Relaxed structures: In4SnSe8

A uniaxial stress strained In4SnSe8 along [1-100]. Positive strain is tensile. Indices refer to the conventional cell of the ordered crystal (R3m). On the cubic axes of the simpler crystal in which In and Sn aren't told apart, [1-100] is of the type <211>. The atoms and the rest of the lattice relaxed, so that the only stress is the imposed one.

In4SnSe8 (R3m), relaxed in PBEsol (VASP):
{"group": "R3m", "cell": {"a": 7.913, "c": 19.327}, "sites": [["In", "3a", 0, 0, 0.9993], ["In", "9b", 0.0305, 0.5153, 0.1326], ["Se", "3a", 0, 0, 0.3793], ["Se", "3a", 0, 0, 0.8648], ["Se", "9b", 0.0255, 0.5128, 0.3823], ["Se", "9b", 0.1674, 0.3349, 0.2159], ["Sn", "3a", 0, 0, 0.6197]]}

In4SnSe8 (R3m), -1.5% uniaxial strain along [1-100], relaxed in r2SCAN (VASP):
{"group": "Cm", "cell": {"a": 13.582, "b": 8.037, "c": 7.996, "beta": 125.58}, "sites": [["In", "2a", 0.0001, 0, 0.0023], ["In", "2a", 0.3793, 0, 0.5974], ["In", "4b", 0.1126, 0.2743, 0.6046], ["Se", "2a", 0.1182, 0.5, 0.3563], ["Se", "2a", 0.1198, 0.5, 0.857], ["Se", "2a", 0.1283, 0, 0.8507], ["Se", "2a", 0.1314, 0, 0.4023], ["Se", "4b", 0.3642, 0.2296, 0.857], ["Se", "4b", 0.3674, 0.2449, 0.3514], ["Sn", "2a", 0.3789, 0, 0.1412]]}

In4SnSe8 (R3m), -1.5% uniaxial strain along [1-100], relaxed in PBEsol (VASP):
{"group": "Cm", "cell": {"a": 13.495, "b": 7.99, "c": 7.942, "beta": 125.64}, "sites": [["In", "2a", 0.0004, 0, 0.0028], ["In", "2a", 0.3794, 0, 0.5959], ["In", "4b", 0.1122, 0.2755, 0.605], ["Se", "2a", 0.1202, 0.5, 0.3567], ["Se", "2a", 0.121, 0.5, 0.8618], ["Se", "2a", 0.128, 0, 0.8484], ["Se", "2a", 0.1318, 0, 0.4051], ["Se", "4b", 0.3639, 0.2284, 0.8559], ["Se", "4b", 0.3661, 0.2472, 0.35], ["Sn", "2a", 0.3792, 0, 0.1409]]}

In4SnSe8 (R3m), +1.5% uniaxial strain along [1-100], relaxed in r2SCAN (VASP):
{"group": "Cm", "cell": {"a": 13.857, "b": 7.896, "c": 7.91, "beta": 124.18}, "sites": [["In", "2a", 0.115, 0.5, 0.838], ["In", "2a", 0.499, 0.5, 0.9993], ["In", "4b", 0.3924, 0.2309, 0.385], ["Se", "2a", 0.3636, 0.5, 0.13], ["Se", "2a", 0.3678, 0.5, 0.5938], ["Se", "2a", 0.3814, 0, 0.6205], ["Se", "2a", 0.3873, 0, 0.1252], ["Se", "4b", 0.1297, 0.2526, 0.6139], ["Se", "4b", 0.1398, 0.2663, 0.1317], ["Sn", "2a", 0.1178, 0.5, 0.3765]]}

In4SnSe8 (R3m), +1.5% uniaxial strain along [1-100], relaxed in PBEsol (VASP):
{"group": "Cm", "cell": {"a": 13.754, "b": 7.843, "c": 7.854, "beta": 124.12}, "sites": [["In", "2a", 0.1139, 0.5, 0.8364], ["In", "2a", 0.4989, 0.5, 0.9997], ["In", "4b", 0.3929, 0.2299, 0.3853], ["Se", "2a", 0.3621, 0.5, 0.13], ["Se", "2a", 0.3675, 0.5, 0.5924], ["Se", "2a", 0.3795, 0, 0.6214], ["Se", "2a", 0.3864, 0, 0.1216], ["Se", "4b", 0.1307, 0.2499, 0.6155], ["Se", "4b", 0.1409, 0.2667, 0.132], ["Sn", "2a", 0.1183, 0.5, 0.3771]]}

In4SnSe8 (R3m), +3% uniaxial strain along [1-100], relaxed in r2SCAN (VASP):
{"group": "Cm", "cell": {"a": 13.954, "b": 7.834, "c": 7.868, "beta": 123.19}, "sites": [["In", "2a", 0.1116, 0.5, 0.8371], ["In", "2a", 0.4988, 0.5, 0.9983], ["In", "4b", 0.3955, 0.2339, 0.3885], ["Se", "2a", 0.362, 0.5, 0.1267], ["Se", "2a", 0.3664, 0.5, 0.5945], ["Se", "2a", 0.3816, 0, 0.6212], ["Se", "2a", 0.3894, 0, 0.1277], ["Se", "4b", 0.1287, 0.2519, 0.6129], ["Se", "4b", 0.1409, 0.2645, 0.1322], ["Sn", "2a", 0.1155, 0.5, 0.3718]]}

In4SnSe8 (R3m), +3% uniaxial strain along [1-100], relaxed in PBEsol (VASP):
{"group": "Cm", "cell": {"a": 13.838, "b": 7.781, "c": 7.813, "beta": 123.13}, "sites": [["In", "2a", 0.1103, 0.5, 0.8356], ["In", "2a", 0.4986, 0.5, 0.9989], ["In", "4b", 0.3958, 0.2327, 0.3882], ["Se", "2a", 0.3599, 0.5, 0.1261], ["Se", "2a", 0.3658, 0.5, 0.5933], ["Se", "2a", 0.3795, 0, 0.6218], ["Se", "2a", 0.3891, 0, 0.1243], ["Se", "4b", 0.1296, 0.2491, 0.6145], ["Se", "4b", 0.1425, 0.2645, 0.1328], ["Sn", "2a", 0.1168, 0.5, 0.3734]]}

In4SnSe8 (R3m), +3% uniaxial strain along [1-100], other dimensions held, relaxed in r2SCAN (VASP):
{"group": "Cm", "cell": {"a": 13.817, "b": 7.963, "c": 8.034, "beta": 123.84}, "sites": [["In", "2a", 0.0009, 0, 0.0017], ["In", "2a", 0.3839, 0, 0.163], ["In", "4b", 0.1086, 0.2696, 0.6146], ["Se", "2a", 0.1117, 0.5, 0.868], ["Se", "2a", 0.1182, 0.5, 0.3808], ["Se", "2a", 0.131, 0, 0.4057], ["Se", "2a", 0.1361, 0, 0.8689], ["Se", "4b", 0.3611, 0.2321, 0.8698], ["Se", "4b", 0.3709, 0.245, 0.3884], ["Sn", "2a", 0.3814, 0, 0.622]]}

In4SnSe8 (R3m), +3% uniaxial strain along [1-100], other dimensions held, relaxed in PBEsol (VASP):
{"group": "Cm", "cell": {"a": 13.717, "b": 7.913, "c": 7.978, "beta": 123.79}, "sites": [["In", "2a", 0.0011, 0, 0.0012], ["In", "2a", 0.3848, 0, 0.1647], ["In", "4b", 0.1082, 0.2706, 0.6143], ["Se", "2a", 0.1127, 0.5, 0.8711], ["Se", "2a", 0.12, 0.5, 0.3798], ["Se", "2a", 0.131, 0, 0.4067], ["Se", "2a", 0.1374, 0, 0.8683], ["Se", "4b", 0.3601, 0.2314, 0.8696], ["Se", "4b", 0.3699, 0.2474, 0.3871], ["Sn", "2a", 0.3809, 0, 0.6218]]}
